Relaxed point defects in ZnMg4Se5 (Cmc21)

Each is one defect in a periodic cell, named by the atoms that it adds and removes. Nearby atoms may have rearranged, and its site needn't be the most stable one. Unless it was free, the lattice is the bulk crystal's, which may come from another functional.

One Se vacancy (Mg24Se29Zn6, charge -2), relaxed in r2SCAN+rVV10:
59
Lattice="0 7.2047 -6.7361 -10.4258 3.6023 0 0 7.2047 13.4723" pbc="T T T"
Se -1.97 6.08 -4.15
Se -4.045 9.597 -4.198
Se -8.453 9.751 -4.106
Mg -1.587 8.727 -3.686
Mg -6.275 8.542 -3.392
Zn -10.412 8.466 -3.243
Se -1.927 8.447 -0.963
Se -8.48 12.032 -0.885
Se -0.005 4.549 -0.818
Se -8.437 4.82 -0.802
Se -4.154 4.879 -0.8
Se -6.251 8.477 -0.828
Mg -4.06 9.598 -0.105
Mg -4.108 2.433 -0.025
Mg -6.324 6.033 -0.04
Mg -1.935 6.007 -0.017
Mg -8.471 9.582 -0.031
Zn -0.004 9.642 0.021
Zn -0.103 1.806 0.687
Se -6.364 5.979 2.527
Se -4.117 9.558 2.495
Se 0.001 9.677 2.501
Se -6.256 13.202 2.53
Se -1.905 5.868 2.567
Se -8.466 9.544 2.552
Mg -8.82 5.223 3.179
Mg -4.141 4.855 3.262
Mg -2.014 8.294 3.326
Mg -6.31 8.426 3.268
Mg -8.379 11.956 3.329
Mg -4.136 11.985 3.341
Zn -0.001 11.988 3.344
Zn -10.229 7.658 3.507
Se -0.01 11.934 5.829
Se -4.196 4.848 5.869
Se -6.272 8.426 5.876
Se -2.014 8.443 5.922
Se -8.414 12.044 5.925
Se -4.2 12.013 5.913
Se -0.008 4.764 6.004
Se -6.277 15.658 5.964
Mg -6.358 5.979 6.669
Mg -2.071 5.997 6.727
Mg -4.165 9.595 6.717
Zn 0.001 9.644 6.733
Mg -2.066 13.201 6.75
Mg -8.384 9.606 6.758
Mg -6.296 13.233 6.755
Mg -8.413 16.839 6.793
Se -0.003 9.761 9.187
Se -2.018 5.997 9.298
Se -8.409 9.615 9.332
Se -4.198 9.665 9.279
Se -6.274 13.269 9.316
Mg -2.053 8.462 10.049
Mg -6.282 8.421 10.136
Mg -8.412 12.072 10.131
Mg -4.104 12.118 10.117
Se -2.097 8.362 12.568

One Se vacancy (Mg24Se29Zn6, charge -3, atomic moments summing to 0.3 μB), loosely relaxed in r2SCAN+rVV10:
59
Lattice="0 7.2047 -6.7361 -10.4258 3.6023 0 0 7.2047 13.4723" pbc="T T T"
Se -4.134 9.584 -4.19
Se -1.958 6.14 -4.144
Se -8.427 9.669 -4.103
Mg -1.594 8.89 -3.673
Mg -6.288 8.48 -3.372
Zn -0.002 4.874 -3.245
Se -1.935 8.458 -0.949
Se -0.021 4.565 -0.825
Se -8.431 4.846 -0.802
Se -4.143 4.861 -0.819
Se -6.243 8.444 -0.803
Se -8.445 11.995 -0.822
Mg -4.062 9.599 -0.096
Mg -4.086 2.421 -0.007
Mg -6.304 5.998 -0.013
Mg -1.949 6.026 -0.015
Mg -8.467 9.547 -0.001
Zn -10.417 13.241 0.004
Zn -0.122 1.931 0.811
Se -6.279 5.954 2.547
Se -1.947 5.993 2.545
Se -4.182 9.616 2.503
Se -6.28 13.217 2.549
Se -10.421 13.292 2.497
Se -8.52 9.467 2.572
Mg -8.74 5.137 3.195
Mg -4.08 4.839 3.261
Mg -6.338 8.394 3.271
Mg -2.064 8.378 3.305
Mg -8.403 11.902 3.297
Mg -4.142 12.031 3.343
Zn -10.415 15.593 3.347
Zn -10.398 7.489 3.411
Se -0.002 11.944 5.834
Se -4.176 4.847 5.877
Se -6.264 8.419 5.884
Se -2.008 8.446 5.914
Se -8.411 12.038 5.906
Se -4.181 12.022 5.915
Se -10.399 8.347 5.967
Se -6.279 15.669 5.961
Mg -6.336 5.971 6.686
Mg -2.024 5.978 6.69
Mg -4.158 9.598 6.701
Zn -10.419 13.25 6.729
Mg -6.294 13.238 6.732
Mg -8.386 9.599 6.754
Mg -2.049 13.239 6.762
Mg -8.409 16.874 6.802
Se -0.009 9.753 9.182
Se -2.006 5.984 9.265
Se -8.409 9.63 9.33
Se -4.196 9.667 9.257
Se -6.257 13.227 9.291
Mg -2.064 8.443 10.032
Mg -6.282 8.443 10.14
Mg -8.403 12.083 10.148
Mg -4.069 12.122 10.1
Se -2.109 8.358 12.53

One Mg vacancy (Mg23Se30Zn6, charge -2), relaxed in r2SCAN+rVV10:
59
Lattice="0 7.2047 -6.7361 -10.4258 3.6023 0 0 7.2047 13.4723" pbc="T T T"
Se -1.979 5.98 -4.185
Se -8.422 9.572 -4.163
Se -4.159 9.559 -4.164
Mg -6.279 8.411 -3.335
Mg -2.016 8.417 -3.28
Zn -10.418 8.391 -3.24
Se -0.146 4.766 -0.855
Se -8.439 4.831 -0.787
Se -4.115 4.885 -0.753
Se -2.003 8.315 -0.766
Se -6.292 8.433 -0.78
Se -8.437 12.017 -0.794
Mg -4.07 9.538 -0.052
Zn -0.111 9.576 -0.071
Mg -4.11 2.514 -0.004
Zn -0.001 2.534 -0.025
Mg -6.235 5.966 -0.025
Mg -8.503 9.537 -0.038
Se -0.003 9.704 2.447
Se 0.001 2.49 2.467
Se -1.992 5.968 2.49
Se -4.159 9.578 2.549
Se -6.254 13.2 2.55
Se -6.255 5.954 2.572
Se -8.429 9.569 2.563
Mg -4.053 4.815 3.324
Zn -0.091 4.812 3.342
Mg -2.025 8.328 3.303
Mg -6.291 8.387 3.323
Mg -8.401 12.008 3.322
Mg -4.119 11.995 3.327
Zn -0.002 11.972 3.35
Mg -8.4 4.82 3.37
Se -10.4 8.305 5.837
Se -10.423 15.526 5.827
Se -4.177 4.801 5.922
Se -6.242 8.425 5.914
Se -1.989 8.437 5.914
Se -8.413 12.038 5.918
Se -4.16 12.038 5.899
Se -6.241 15.644 5.938
Mg -6.302 5.978 6.705
Mg -2.032 5.971 6.663
Mg -8.384 9.586 6.717
Mg -4.118 9.615 6.725
Zn -10.425 13.236 6.744
Mg -6.277 13.223 6.744
Mg -2.033 13.222 6.747
Mg -8.382 16.811 6.744
Se -10.409 13.314 9.202
Se -1.99 5.998 9.266
Se -8.418 9.597 9.3
Se -4.159 9.613 9.289
Se -6.236 13.181 9.301
Mg -6.274 8.422 10.113
Mg -2.025 8.439 10.105
Mg -8.375 12.044 10.126
Mg -4.093 12.038 10.233
Se -2.002 8.434 12.662

One Mg vacancy (Mg23Se30Zn6, charge -1, atomic moments summing to 0.6 μB), relaxed in r2SCAN+rVV10:
59
Lattice="0 7.2047 -6.7361 -10.4258 3.6023 0 0 7.2047 13.4723" pbc="T T T"
Se -1.998 5.971 -4.194
Se -4.155 9.551 -4.161
Se -8.448 9.566 -4.144
Zn -0.036 4.776 -3.285
Mg -6.294 8.408 -3.344
Mg -2.027 8.384 -3.296
Se -0.125 4.72 -0.859
Se -8.405 4.839 -0.782
Se -4.074 4.892 -0.765
Se -6.312 8.45 -0.786
Se -8.441 12.027 -0.799
Se -2.016 8.339 -0.744
Mg -4.087 2.489 -0.002
Zn -0.004 2.469 -0.02
Mg -6.218 6.002 -0.021
Mg -8.501 9.573 -0.011
Mg -4.112 9.571 -0.038
Zn -0.078 9.578 -0.026
Se -0.014 2.479 2.47
Se -1.954 5.992 2.49
Se -4.166 9.586 2.545
Se -6.251 13.197 2.546
Se -10.413 13.316 2.457
Se -6.257 5.959 2.559
Se -8.423 9.578 2.571
Mg -4.074 4.806 3.287
Zn -0.04 4.795 3.335
Mg -6.287 8.389 3.338
Mg -2.023 8.387 3.311
Mg -8.387 12.02 3.344
Mg -4.123 12.004 3.343
Mg -8.401 4.817 3.366
Zn -10.42 15.591 3.352
Se -0.006 4.689 5.822
Se -10.415 15.524 5.825
Se -4.164 4.815 5.88
Se -6.25 8.425 5.915
Se -1.992 8.438 5.911
Se -8.415 12.037 5.93
Se -4.169 12.038 5.908
Se -6.235 15.664 5.947
Mg -6.292 5.985 6.706
Mg -2.039 5.985 6.687
Mg -8.395 9.58 6.712
Mg -4.126 9.616 6.728
Zn -10.423 13.236 6.74
Mg -6.279 13.232 6.748
Mg -2.033 13.198 6.729
Mg -8.387 16.808 6.752
Se -10.412 13.305 9.205
Se -1.991 5.989 9.273
Se -8.417 9.595 9.294
Se -4.162 9.601 9.293
Se -6.239 13.183 9.31
Mg -6.28 8.416 10.115
Mg -2.028 8.429 10.096
Mg -8.376 12.035 10.119
Mg -4.106 12.018 10.197
Se -1.993 8.417 12.657

One Zn vacancy (Mg24Se30Zn5, charge -2), relaxed in r2SCAN+rVV10:
59
Lattice="0 7.2047 -6.7361 -10.4258 3.6023 0 0 7.2047 13.4723" pbc="T T T"
Se -2.01 5.99 -4.185
Se -8.416 9.593 -4.186
Se -4.176 9.566 -4.173
Mg -6.307 8.409 -3.365
Mg -1.962 8.461 -3.416
Zn -10.422 8.443 -3.287
Se -0.004 4.638 -0.91
Se -8.453 4.835 -0.782
Se -4.16 4.824 -0.788
Se -6.264 8.417 -0.8
Se -2.014 8.419 -0.81
Se -8.418 12.018 -0.814
Mg -1.954 5.936 -0.059
Mg -8.477 9.535 -0.065
Mg -4.072 2.357 -0.031
Mg -6.351 5.94 -0.043
Mg -4.144 9.591 -0.031
Zn -0.007 9.603 -0.043
Se -0.001 2.504 2.401
Se -10.425 13.317 2.447
Se -8.444 9.591 2.549
Se -4.169 9.597 2.548
Se -6.255 13.203 2.546
Se -6.254 5.973 2.556
Se -1.982 5.983 2.554
Mg -4.122 4.792 3.315
Mg -8.465 4.856 3.315
Mg -6.314 8.398 3.317
Mg -2.03 8.409 3.333
Mg -8.393 12.016 3.341
Zn -0.001 4.67 3.357
Mg -4.122 12.024 3.366
Zn -10.419 15.603 3.385
Se -0.008 11.92 5.84
Se -4.163 4.827 5.906
Se -10.42 8.316 5.852
Se -6.258 8.43 5.904
Se -1.998 8.427 5.911
Se -8.427 12.034 5.917
Se -4.181 12.01 5.923
Se -6.266 15.622 5.941
Mg -6.302 5.996 6.707
Mg -2.03 5.99 6.724
Mg -8.391 9.599 6.733
Mg -4.127 9.6 6.739
Mg -6.293 13.213 6.749
Mg -2.054 13.274 6.704
Mg -8.382 16.878 6.701
Zn -0.002 9.646 6.762
Se -10.424 13.322 9.194
Se -1.992 6.002 9.292
Se -8.422 9.601 9.299
Se -4.164 9.587 9.294
Se -6.259 13.175 9.303
Mg -6.289 8.428 10.128
Mg -4.115 12.023 10.131
Mg -2.017 8.448 10.202
Mg -8.402 12.048 10.206
Se -1.987 8.433 12.687

One Zn vacancy (Mg24Se30Zn5, charge -1, atomic moments summing to 0.6 μB), relaxed in r2SCAN+rVV10:
59
Lattice="0 7.2047 -6.7361 -10.4258 3.6023 0 0 7.2047 13.4723" pbc="T T T"
Se -2.002 5.996 -4.185
Se -8.437 9.574 -4.151
Se -4.17 9.568 -4.182
Mg -6.3 8.4 -3.362
Mg -1.964 8.469 -3.447
Zn -0.021 4.78 -3.335
Se -0.056 4.66 -0.909
Se -8.485 4.807 -0.752
Se -4.192 4.845 -0.802
Se -6.268 8.408 -0.8
Se -1.999 8.43 -0.848
Se -8.44 11.992 -0.813
Mg -4.063 2.408 -0.022
Mg -6.371 5.957 -0.009
Mg -2.025 5.979 -0.033
Mg -8.449 9.521 -0.024
Mg -4.137 9.591 -0.03
Zn -0.005 9.611 -0.026
Se -10.392 6.145 2.371
Se -0.001 9.707 2.449
Se -4.165 9.589 2.544
Se -6.255 13.198 2.547
Se -6.254 5.97 2.568
Se -1.988 5.988 2.554
Se -8.431 9.594 2.559
Mg -8.445 4.849 3.327
Mg -4.12 4.794 3.333
Mg -6.3 8.399 3.336
Mg -2.032 8.416 3.346
Mg -8.39 12.026 3.348
Zn -10.419 8.321 3.36
Mg -4.127 12.015 3.365
Zn -10.418 15.594 3.371
Se -10.421 8.311 5.841
Se -10.408 15.513 5.833
Se -4.168 4.821 5.91
Se -6.255 8.428 5.913
Se -1.997 8.429 5.921
Se -8.421 12.033 5.922
Se -4.15 12.048 5.931
Se -6.223 15.626 5.95
Mg -6.31 5.989 6.709
Mg -2.036 5.987 6.72
Mg -8.388 9.596 6.732
Mg -4.127 9.617 6.732
Zn -10.424 13.237 6.744
Mg -1.998 13.263 6.702
Mg -8.364 16.828 6.725
Mg -6.29 13.208 6.756
Se 0 9.701 9.187
Se -1.993 5.989 9.293
Se -8.424 9.594 9.304
Se -4.175 9.598 9.292
Se -6.285 13.171 9.318
Mg -6.292 8.417 10.125
Mg -2.037 8.437 10.127
Mg -4.132 12.028 10.114
Mg -8.422 12.024 10.201
Se -1.949 8.471 12.643

One interstitial Se atom (Mg24Se31Zn6, charge -2), loosely relaxed in r2SCAN+rVV10:
61
Lattice="0 7.2047 -6.7361 -10.4258 3.6023 0 0 7.2047 13.4723" pbc="T T T"
Se -2.006 6.041 -4.246
Se -8.476 9.638 -4.187
Se -4.222 9.637 -4.194
Mg -6.342 8.414 -3.459
Zn -0.033 4.844 -3.333
Mg -2.149 8.426 -3.309
Se -8.485 4.864 -0.859
Se -4.173 4.857 -0.888
Se -10.381 8.396 -0.875
Se -6.277 8.369 -0.939
Se -8.504 12.047 -0.866
Se -2.135 8.458 -0.752
Zn -0.069 2.49 -0.05
Mg -6.319 6.017 -0.058
Mg -4.115 2.469 -0.001
Mg -2.042 6.018 -0.009
Zn -0.065 9.538 0.037
Mg -8.252 9.665 0.233
Mg -6.313 13.099 0.223
Mg -4.295 9.665 0.262
Se -6.277 10.779 1.645
Se -0.13 2.365 2.413
Se -2.108 5.864 2.536
Se -6.341 6.087 2.489
Se -10.205 13.236 2.482
Se -3.7 9.311 2.798
Se -8.831 9.366 2.78
Se -6.159 13.725 2.762
Mg -6.273 8.624 3.226
Mg -4.326 11.849 3.17
Mg -8.068 11.932 3.193
Mg -8.433 4.895 3.344
Zn 0 11.933 3.307
Mg -4.275 4.877 3.372
Zn -0.285 4.553 3.481
Mg -1.63 8.19 3.501
Se -0.003 11.907 5.8
Se -8.392 12.015 5.835
Se -4.202 12.01 5.811
Se -0.081 4.633 5.936
Se -4.148 4.851 5.886
Se -6.271 8.336 5.851
Se -6.288 15.785 5.99
Se -1.916 8.372 6.054
Mg -8.381 9.548 6.606
Mg -4.164 9.569 6.583
Mg -2.083 13.179 6.626
Mg -6.291 13.265 6.559
Zn -10.35 13.222 6.731
Mg -8.468 16.861 6.735
Mg -2.067 5.935 6.807
Se -8.528 9.71 9.218
Se -4.125 9.736 9.182
Se -0.048 9.771 9.197
Se -6.288 13.21 9.162
Se -2.061 5.907 9.359
Mg -2.101 8.399 10
Mg -8.436 12.116 10.038
Mg -4.132 12.11 10.019
Mg -6.309 8.849 10.17
Se -2.041 8.443 12.589

One interstitial Se atom (Mg24Se31Zn6, charge -1, atomic moments summing to 0.7 μB), loosely relaxed in r2SCAN+rVV10:
61
Lattice="0 7.2047 -6.7361 -10.4258 3.6023 0 0 7.2047 13.4723" pbc="T T T"
Se -1.995 6.042 -4.241
Se -8.461 9.62 -4.19
Se -4.201 9.635 -4.184
Mg -6.323 8.406 -3.463
Zn -0.031 4.838 -3.352
Mg -2.122 8.422 -3.319
Se -0.015 4.767 -0.897
Se -4.177 4.856 -0.863
Se -6.299 8.358 -0.933
Se -8.522 12.059 -0.897
Se -8.477 4.845 -0.845
Se -2.123 8.461 -0.758
Zn -0.067 2.461 -0.084
Mg -4.118 2.458 -0.001
Mg -6.323 5.997 -0.046
Mg -2.064 6.021 0.009
Zn -0.072 9.577 0.002
Mg -8.348 9.632 0.055
Mg -4.313 9.596 0.223
Se -6.466 10.705 1.72
Se -0.097 2.384 2.393
Se -6.298 6.061 2.509
Se -10.225 13.285 2.45
Se -2.076 5.899 2.583
Se -8.772 9.415 2.674
Se -3.745 9.376 2.748
Se -6.095 13.675 2.694
Mg -8.102 12.053 3.243
Mg -8.411 4.872 3.309
Mg -6.222 8.543 3.282
Mg -4.248 11.894 3.25
Zn -10.407 15.575 3.327
Mg -4.248 4.841 3.425
Zn -0.276 4.537 3.457
Mg -1.656 8.266 3.488
Se -0.01 11.894 5.804
Se -8.399 12.029 5.841
Se -4.202 12.014 5.845
Se -0.064 4.674 5.881
Se -6.28 8.376 5.866
Se -4.224 4.81 5.977
Se -1.941 8.372 6.033
Se -6.279 15.752 5.972
Mg -8.384 9.584 6.641
Mg -4.156 9.582 6.628
Mg -2.074 13.184 6.642
Mg -6.292 13.257 6.611
Zn -10.374 13.217 6.741
Mg -8.457 16.832 6.728
Mg -2.087 5.935 6.792
Mg -6.386 5.952 6.899
Se -8.488 9.695 9.232
Se -4.105 9.737 9.205
Se -0.032 9.761 9.198
Se -6.276 13.197 9.192
Se -2.029 5.923 9.34
Mg -2.079 8.405 10.012
Mg -4.116 12.111 10.045
Mg -8.424 12.106 10.057
Mg -6.27 8.811 10.159
Se -2.045 8.433 12.592

One interstitial Mg atom (Mg25Se30Zn6, charge +1, atomic moments summing to 0.4 μB), relaxed in r2SCAN+rVV10:
61
Lattice="0 7.2047 -6.7361 -10.4258 3.6023 0 0 7.2047 13.4723" pbc="T T T"
Se -2.008 5.95 -4.164
Se -8.447 9.547 -4.167
Se -4.175 9.539 -4.16
Zn -0.021 4.757 -3.365
Mg -6.315 8.367 -3.389
Mg -2.029 8.389 -3.386
Se -0.014 4.678 -0.905
Se -8.372 11.966 -0.854
Se -8.455 4.793 -0.801
Se -4.176 4.791 -0.801
Se -6.277 8.393 -0.832
Se -1.995 8.395 -0.798
Mg -4.197 9.656 -0.176
Zn -10.319 13.143 -0.166
Mg -6.311 5.97 -0.051
Mg -4.142 2.376 0.019
Zn -0.007 2.41 0
Mg -2.045 5.944 -0.012
Mg -8.403 9.535 -0.03
Mg -1.986 10.75 1.409
Se -6.268 5.993 2.493
Se -10.418 6.062 2.464
Se -8.412 9.57 2.536
Se -4.105 9.594 2.536
Se -6.291 13.201 2.534
Se -10.4 13.259 2.479
Se -1.972 5.918 2.562
Mg -8.366 4.788 3.302
Mg -4.168 4.782 3.275
Mg -6.295 8.381 3.345
Zn -10.381 8.331 3.35
Mg -8.334 11.962 3.389
Mg -4.22 12.054 3.447
Mg -2.024 8.278 3.459
Zn -10.335 15.627 3.473
Se -4.298 4.9 5.806
Se -10.39 8.29 5.821
Se -6.252 8.478 5.892
Se -0.014 11.896 5.879
Se -8.433 12.027 5.932
Se -6.27 15.62 5.944
Se -2 8.43 5.977
Se -4.189 12.033 5.967
Mg -2.102 5.974 6.603
Mg -6.338 6.069 6.704
Mg -8.38 9.598 6.719
Mg -8.394 16.781 6.749
Mg -4.14 9.612 6.761
Zn -10.408 13.211 6.757
Mg -6.315 13.213 6.765
Mg -2.05 13.193 6.752
Se -0.002 9.677 9.203
Se -1.999 5.955 9.315
Se -4.171 9.546 9.31
Se -8.423 9.578 9.291
Se -6.264 13.144 9.312
Mg -6.297 8.405 10.134
Mg -2.031 8.443 10.137
Mg -8.398 12.015 10.117
Mg -4.135 11.975 10.115
Se -2.007 8.413 12.689

Se in place of one Mg atom (Mg23Se31Zn6, charge -2), relaxed in r2SCAN+rVV10:
60
Lattice="0 7.2047 -6.7361 -10.4258 3.6023 0 0 7.2047 13.4723" pbc="T T T"
Se -1.892 6.011 -4.208
Se -8.385 9.573 -4.161
Se -4.19 9.435 -4.041
Zn -10.352 8.348 -3.28
Mg -6.32 8.318 -3.296
Mg -2.013 8.406 -3.194
Se -4.851 4.495 -1.331
Se -0.077 4.768 -0.898
Se -8.439 4.879 -0.717
Se -6.244 8.413 -0.741
Se -1.938 8.353 -0.688
Se -8.408 12.018 -0.747
Zn -0.008 2.53 -0.056
Mg -4.04 9.587 -0.076
Mg -8.455 9.53 -0.044
Zn -0.041 9.627 -0.046
Mg -4.002 2.619 0.166
Mg -6.18 6.018 0.159
Se -3.316 5.267 0.616
Se -0.054 2.486 2.463
Se -8.397 9.595 2.547
Se -4.155 9.615 2.535
Se -6.207 13.242 2.549
Se -10.362 13.374 2.451
Se -6.388 5.984 2.705
Se -1.916 6.005 2.81
Mg -4.15 4.767 3.17
Mg -1.984 8.475 3.265
Mg -8.354 12.037 3.29
Mg -4.067 12.045 3.305
Mg -8.494 4.794 3.427
Zn -10.362 8.348 3.38
Mg -6.277 8.428 3.351
Zn -10.371 15.64 3.356
Se -10.365 15.571 5.826
Se -4.161 4.819 5.858
Se -10.329 8.337 5.86
Se -6.222 8.451 5.917
Se -1.916 8.469 5.864
Se -8.403 12.026 5.864
Se -4.09 12.06 5.882
Se -6.162 15.624 5.97
Mg -2.016 5.991 6.585
Mg -4.062 9.608 6.618
Mg -6.275 13.212 6.629
Mg -6.253 5.996 6.694
Zn -10.369 13.269 6.712
Mg -1.97 13.284 6.715
Mg -8.291 16.827 6.732
Mg -8.329 9.625 6.763
Se -1.934 6.018 9.217
Se -4.092 9.559 9.153
Se -6.284 13.176 9.16
Se -10.35 13.29 9.176
Se -8.343 9.624 9.336
Mg -4.064 12.047 9.807
Mg -1.984 8.454 10.072
Mg -6.187 8.468 10.158
Mg -8.32 12.049 10.197
Se -2.019 8.494 12.634

Se in place of one Mg atom (Mg23Se31Zn6, charge -4), loosely relaxed in r2SCAN+rVV10:
60
Lattice="0 7.2047 -6.7361 -10.4258 3.6023 0 0 7.2047 13.4723" pbc="T T T"
Se -8.527 9.472 -4.262
Se -4.201 9.673 -4.32
Se -2.022 6.018 -4.212
Mg -6.296 8.521 -3.383
Mg -2.143 8.497 -3.403
Zn -0.069 4.747 -3.334
Mg -8.695 11.706 -3.038
Se -4.251 4.785 -0.997
Se -0.181 4.692 -0.879
Se -2.04 8.418 -0.871
Se -6.33 8.54 -0.933
Se -8.367 4.922 -0.789
Se -8.659 11.816 -0.461
Mg -4.178 2.49 -0.144
Zn -10.386 5.976 -0.053
Mg -8.442 9.335 0.069
Zn -0.14 9.577 0.104
Mg -2.333 6.003 0.182
Mg -4.237 9.397 0.231
Se -4.26 7.071 1.687
Se -6.363 13.308 2.298
Se -10.418 5.918 2.456
Se -8.168 9.414 2.626
Se -0.137 9.653 2.554
Se -1.524 5.73 2.691
Se -4.145 10.086 2.76
Mg -2.339 8.219 3.096
Mg -8.383 11.941 3.125
Mg -4.083 4.979 3.268
Mg -5.971 8.2 3.251
Zn -0.056 11.982 3.313
Mg -4.212 12.435 3.34
Se -6.587 5.678 3.518
Zn -10.077 8.142 3.455
Se -2 8.391 5.792
Se -0.017 11.932 5.791
Se -8.417 12.02 5.782
Se -6.32 15.663 5.783
Se -3.995 4.672 5.919
Se -10.292 8.237 5.93
Se -6.165 8.461 5.909
Se -4.19 12.182 5.926
Mg -6.314 5.832 6.138
Mg -1.979 5.952 6.632
Zn -0.014 9.588 6.597
Mg -4.078 9.675 6.557
Mg -8.419 16.93 6.641
Mg -8.282 9.596 6.677
Mg -2.024 13.247 6.714
Mg -6.368 13.283 6.681
Se -4.163 9.611 9.149
Se -10.42 13.312 9.098
Se -1.952 6.128 9.23
Se -6.298 13.258 9.206
Se -8.487 9.677 9.256
Mg -6.343 8.459 9.935
Mg -2.026 8.526 10.048
Mg -4.172 12.029 10.03
Mg -8.385 12.109 10.178
Se -2.034 8.436 12.604

Se in place of one Mg atom (Mg23Se31Zn6, charge +1, atomic moments summing to 0.7 μB), relaxed in r2SCAN+rVV10:
60
Lattice="0 7.2047 -6.7361 -10.4258 3.6023 0 0 7.2047 13.4723" pbc="T T T"
Se -1.985 5.975 -4.161
Se -8.42 9.59 -4.173
Se -4.171 9.571 -4.146
Zn -10.404 8.353 -3.474
Mg -6.303 8.395 -3.365
Mg -2.024 8.425 -3.414
Se -4.27 4.731 -0.866
Se -10.361 8.223 -0.949
Se -8.415 4.828 -0.81
Se -6.29 8.432 -0.8
Se -1.987 8.562 -0.809
Se -8.425 12.024 -0.794
Se -2.055 5.978 -0.473
Mg -4.112 2.297 0.055
Zn -0.011 2.298 0.057
Mg -6.344 6.048 0.059
Mg -8.383 9.627 0.06
Mg -4.212 9.634 0.07
Zn -10.328 13.279 0.07
Se -10.409 6.097 2.48
Se -10.409 13.308 2.496
Se -6.244 5.971 2.588
Se -1.992 5.977 2.607
Se -8.428 9.575 2.599
Se -4.178 9.572 2.603
Se -6.252 13.163 2.582
Mg -8.377 4.815 3.376
Mg -4.124 4.791 3.388
Zn -0.003 4.788 3.372
Mg -6.298 8.392 3.407
Mg -2.026 8.43 3.366
Mg -8.38 12.019 3.392
Mg -4.126 12.002 3.4
Zn -10.419 15.6 3.387
Se -0.017 4.706 5.838
Se -10.41 15.502 5.847
Se -4.17 4.817 5.942
Se -2.003 8.411 5.931
Se -8.425 12.017 5.95
Se -6.25 15.643 5.925
Se -6.273 8.414 5.955
Se -4.173 12.025 5.96
Mg -8.399 9.584 6.745
Mg -4.138 9.588 6.725
Zn -0.006 9.604 6.71
Mg -6.304 13.213 6.731
Mg -2.023 13.153 6.727
Mg -8.383 16.789 6.727
Mg -6.288 6.001 6.764
Mg -2.044 5.985 6.753
Se 0 9.672 9.18
Se -1.995 5.962 9.318
Se -4.164 9.541 9.288
Se -8.427 9.574 9.311
Se -6.266 13.189 9.295
Mg -4.144 11.973 9.983
Mg -6.298 8.385 10.096
Mg -2.028 8.399 10.085
Mg -8.389 12.01 10.081
Se -1.991 8.392 12.664

Se in place of one Mg atom (Mg23Se31Zn6, charge -1, atomic moments summing to 0.6 μB), relaxed in r2SCAN+rVV10:
60
Lattice="0 7.2047 -6.7361 -10.4258 3.6023 0 0 7.2047 13.4723" pbc="T T T"
Se -1.952 6.035 -4.219
Se -8.428 9.583 -4.152
Se -4.181 9.512 -4.078
Zn -0.016 4.793 -3.32
Mg -6.322 8.375 -3.326
Mg -1.995 8.444 -3.242
Se -4.682 4.629 -1.2
Se -0.089 4.741 -0.888
Se -8.491 4.835 -0.796
Se -6.291 8.48 -0.772
Se -8.403 12.06 -0.805
Se -1.949 8.397 -0.738
Mg -4.049 9.585 -0.052
Zn -0.039 2.483 -0.028
Mg -6.388 6.067 -0.006
Mg -8.481 9.617 -0.027
Zn -0.041 9.634 -0.049
Mg -4.038 2.542 0.116
Se -2.826 5.176 0.479
Se -10.357 13.341 2.445
Se -6.206 5.943 2.543
Se -10.407 6.095 2.46
Se -4.137 9.599 2.54
Se -8.377 9.58 2.551
Se -6.225 13.224 2.582
Se -1.879 5.967 2.828
Mg -6.245 8.383 3.314
Mg -1.974 8.472 3.289
Mg -8.36 12.021 3.337
Mg -4.087 12.025 3.332
Zn -10.378 15.608 3.349
Mg -8.368 4.823 3.365
Mg -4.068 4.754 3.377
Zn -10.304 8.332 3.438
Se -10.384 15.544 5.818
Se -10.34 8.345 5.888
Se -6.232 8.423 5.88
Se -1.943 8.451 5.877
Se -8.414 12.033 5.904
Se -4.132 12.045 5.907
Se -4.164 4.837 5.955
Se -6.189 15.656 5.972
Mg -4.094 9.591 6.634
Mg -6.28 6.013 6.75
Mg -2.004 6 6.666
Mg -6.29 13.233 6.661
Mg -1.993 13.242 6.692
Zn -10.4 13.258 6.72
Mg -8.339 16.806 6.743
Mg -8.317 9.616 6.752
Se -4.135 9.558 9.182
Se -6.303 13.203 9.209
Se -10.408 13.324 9.182
Se -1.95 6.002 9.264
Se -8.368 9.61 9.32
Mg -4.112 12.035 9.815
Mg -2.016 8.444 10.072
Mg -8.383 12.045 10.117
Mg -6.231 8.451 10.157
Se -2.024 8.464 12.636

Se in place of one Mg atom (Mg23Se31Zn6, charge -3, atomic moments summing to 0.6 μB), relaxed in r2SCAN+rVV10:
60
Lattice="0 7.2047 -6.7361 -10.4258 3.6023 0 0 7.2047 13.4723" pbc="T T T"
Se -1.908 5.993 -4.18
Se -4.175 9.456 -4.083
Se -8.412 9.595 -4.119
Mg -6.304 8.355 -3.336
Zn -10.357 8.311 -3.245
Mg -2.034 8.408 -3.188
Se -5.407 4.154 -1.686
Se -0.102 4.804 -0.86
Se -6.227 8.34 -0.772
Se -1.934 8.354 -0.68
Se -8.379 11.997 -0.727
Se -8.543 4.916 -0.589
Mg -8.418 9.486 -0.059
Mg -4.052 9.568 -0.08
Zn -0.104 2.568 0
Zn -0.022 9.596 -0.026
Mg -4.144 2.694 0.066
Mg -6.062 5.896 0.111
Se -3.536 5.222 0.485
Se -0.079 2.523 2.521
Se -8.366 9.615 2.534
Se -4.134 9.631 2.536
Se -10.338 13.38 2.464
Se -6.189 13.366 2.584
Se -6.393 6 2.698
Se -1.888 6.048 2.95
Mg -4.123 4.796 3.083
Mg -4.061 12.094 3.244
Mg -6.26 8.429 3.338
Mg -1.948 8.504 3.317
Mg -8.304 12.069 3.275
Mg -8.494 4.827 3.437
Zn -10.332 8.396 3.425
Zn -10.367 15.65 3.365
Se -4.18 4.798 5.848
Se -8.443 11.975 5.846
Se -4.07 12.046 5.826
Se -10.275 8.299 5.899
Se -6.212 8.456 5.904
Se -1.861 8.502 5.903
Se -10.392 15.582 5.851
Se -6.256 15.508 6.041
Mg -1.996 5.982 6.453
Mg -4.036 9.603 6.565
Mg -6.294 13.101 6.561
Mg -6.235 6.011 6.733
Mg -2.002 13.314 6.733
Mg -8.308 9.612 6.813
Zn -10.323 13.299 6.816
Mg -8.318 16.844 6.763
Se -3.978 9.542 9.074
Se -6.252 13.256 9.056
Se -1.901 6.016 9.154
Se -10.197 13.248 9.265
Se -8.329 9.643 9.372
Mg -4.107 12.026 9.797
Mg -1.894 8.443 10.052
Mg -6.096 8.707 10.283
Mg -8.032 12.006 10.381
Se -2.093 8.524 12.625
